Relaxed structures: CdTe/MgSe0.3125Te0.6875 on MgSe0.3125Te0.6875(110)

Each layer is strained to the substrate's lattice, and an alloy is one quasirandom cell.

Bulk CdTe, strained in its (110) plane (CdTe), relaxed in r2SCAN+rVV10:
{"group": "Imm2", "cell": {"a": 4.448, "b": 4.794, "c": 6.29}, "sites": [["Cd", "2a", 0, 0, 0.0087], ["Te", "2b", 0, 0.5, 0.2413]]}

Bulk MgSe0.3125Te0.6875, strained in its (110) plane (16 Mg, 5 Se and 11 Te atoms), relaxed in r2SCAN+rVV10:
32
Lattice="8.8954 0 0 0 12.58 0 0 0 8.8873" pbc="T T T"
Mg 4.46 0.031 1.13
Mg 8.885 6.092 1.136
Te 6.69 11.009 1.149
Mg 8.874 0.136 1.234
Se 2.233 4.748 1.159
Se 6.67 4.717 1.157
Mg 4.473 6.156 1.223
Te 2.201 11.008 1.166
Mg 2.095 3.17 3.209
Te 4.452 1.692 3.325
Se 8.863 1.69 3.311
Mg 6.763 3.238 3.315
Se 4.474 7.742 3.297
Te 8.881 7.784 3.314
Mg 2.358 9.259 3.34
Mg 6.549 9.297 3.311
Mg 0.014 0.148 5.418
Mg 4.567 6.253 5.42
Te 2.238 4.715 5.514
Se 6.651 4.692 5.503
Mg 8.771 6.156 5.532
Te 2.22 11.004 5.515
Te 6.706 11.002 5.513
Mg 4.468 0.045 5.552
Te 4.473 1.678 7.797
Te 8.866 1.683 7.786
Mg 6.651 3.391 7.789
Te 4.459 7.745 7.791
Te 8.882 7.736 7.796
Mg 2.204 9.403 7.789
Mg 6.687 9.408 7.793
Mg 2.235 3.291 7.91

A superlattice of the two layers (32 Cd, 32 Mg, 10 Se and 54 Te atoms), relaxed in r2SCAN:
128
Lattice="8.8954 0 0 0 12.58 0 0 0 36.9494" pbc="T T T"
Cd 8.887 0.089 1.15
Cd 4.454 0.079 1.224
Te 6.672 4.645 1.155
Te 2.226 4.668 1.225
Cd 4.46 6.357 1.192
Te 2.221 10.964 1.18
Te 6.672 10.959 1.224
Cd 8.885 6.347 1.264
Te 0.002 1.52 3.587
Te 4.446 1.53 3.63
Cd 2.221 3.215 3.63
Cd 6.674 3.209 3.585
Te 0.003 7.835 3.641
Te 4.444 7.826 3.599
Cd 2.225 9.528 3.601
Cd 6.669 9.513 3.634
Cd 0.001 0.08 6.01
Cd 4.447 0.074 6.031
Te 2.225 4.678 6.029
Te 6.67 4.67 5.998
Cd 4.449 6.363 6.006
Cd 8.893 6.356 6.027
Te 2.223 10.969 6.02
Te 6.672 10.973 6.034
Te 4.449 1.543 8.425
Te 8.894 1.535 8.425
Cd 2.221 3.221 8.434
Cd 6.674 3.228 8.419
Te -0.001 7.818 8.425
Te 4.448 7.811 8.425
Cd 2.225 9.5 8.42
Cd 6.669 9.5 8.428
Cd 0 0.078 10.836
Cd 4.447 0.07 10.815
Te 2.224 4.673 10.843
Te 6.67 4.667 10.842
Cd 4.449 6.361 10.841
Cd 8.892 6.353 10.821
Te 2.222 10.969 10.822
Te 6.672 10.971 10.822
Te 4.448 1.517 13.223
Cd 2.221 3.195 13.238
Te 4.448 7.833 13.244
Te 8.894 7.844 13.202
Cd 2.226 9.527 13.236
Cd 6.668 9.526 13.23
Te 8.893 1.508 13.266
Cd 6.673 3.202 13.252
Cd 4.447 0.08 15.635
Te 2.224 4.674 15.626
Cd 4.45 6.362 15.642
Cd 8.891 6.354 15.567
Te 6.673 10.963 15.647
Cd 0 0.087 15.706
Te 6.67 4.664 15.657
Te 2.222 10.962 15.659
Te 4.445 1.59 18.006
Te 0.003 7.713 18.012
Cd 2.221 9.425 18.017
Cd 6.672 9.409 17.989
Te 0.002 1.578 18.112
Cd 2.223 3.289 18.078
Cd 6.671 3.283 18.126
Te 4.444 7.71 18.111
Mg 8.892 6.065 20.246
Mg 4.449 0.004 20.261
Se 2.227 4.742 20.33
Te 6.684 11 20.306
Se 6.67 4.736 20.39
Mg 4.452 6.122 20.415
Te 2.208 10.995 20.354
Mg 8.887 0.084 20.456
Te 4.472 1.683 22.448
Mg 2.113 3.145 22.36
Te 8.879 7.764 22.433
Se 8.871 1.681 22.49
Mg 6.78 3.241 22.51
Se 4.47 7.727 22.473
Mg 2.351 9.23 22.499
Mg 6.549 9.271 22.46
Mg 0.004 0.13 24.58
Mg 4.567 6.229 24.585
Te 6.687 11 24.646
Mg 4.446 0.047 24.683
Te 2.234 4.707 24.653
Se 6.665 4.697 24.677
Mg 8.779 6.167 24.676
Te 2.211 10.994 24.658
Te 4.474 1.674 26.929
Te 8.872 1.663 26.93
Mg 6.668 3.368 26.927
Te 4.464 7.732 26.939
Te 8.882 7.741 26.94
Mg 2.22 9.382 26.918
Mg 6.678 9.408 26.92
Mg 2.229 3.278 27.031
Mg 4.456 0.021 29.14
Mg 8.884 0.105 29.246
Se 2.23 4.725 29.173
Se 6.668 4.714 29.165
Mg 4.457 6.135 29.245
Mg 8.891 6.072 29.151
Te 2.209 10.987 29.183
Te 6.686 10.991 29.179
Mg 2.115 3.156 31.228
Te 4.47 1.686 31.344
Se 8.874 1.687 31.3
Mg 6.78 3.244 31.313
Se 4.466 7.721 31.312
Te 8.881 7.753 31.348
Mg 6.549 9.264 31.339
Mg 2.349 9.237 31.352
Mg 0.001 0.105 33.365
Mg 4.565 6.236 33.435
Te 2.232 4.715 33.526
Se 6.666 4.704 33.483
Te 2.207 10.992 33.51
Te 6.688 10.997 33.516
Mg 4.446 0.022 33.559
Mg 8.778 6.177 33.611
Te 8.862 1.609 35.714
Mg 6.665 3.289 35.663
Te 4.468 7.831 35.727
Te 4.474 1.617 35.819
Mg 2.22 3.182 35.831
Te 8.878 7.837 35.828
Mg 2.224 9.441 35.811
Mg 6.674 9.481 35.84
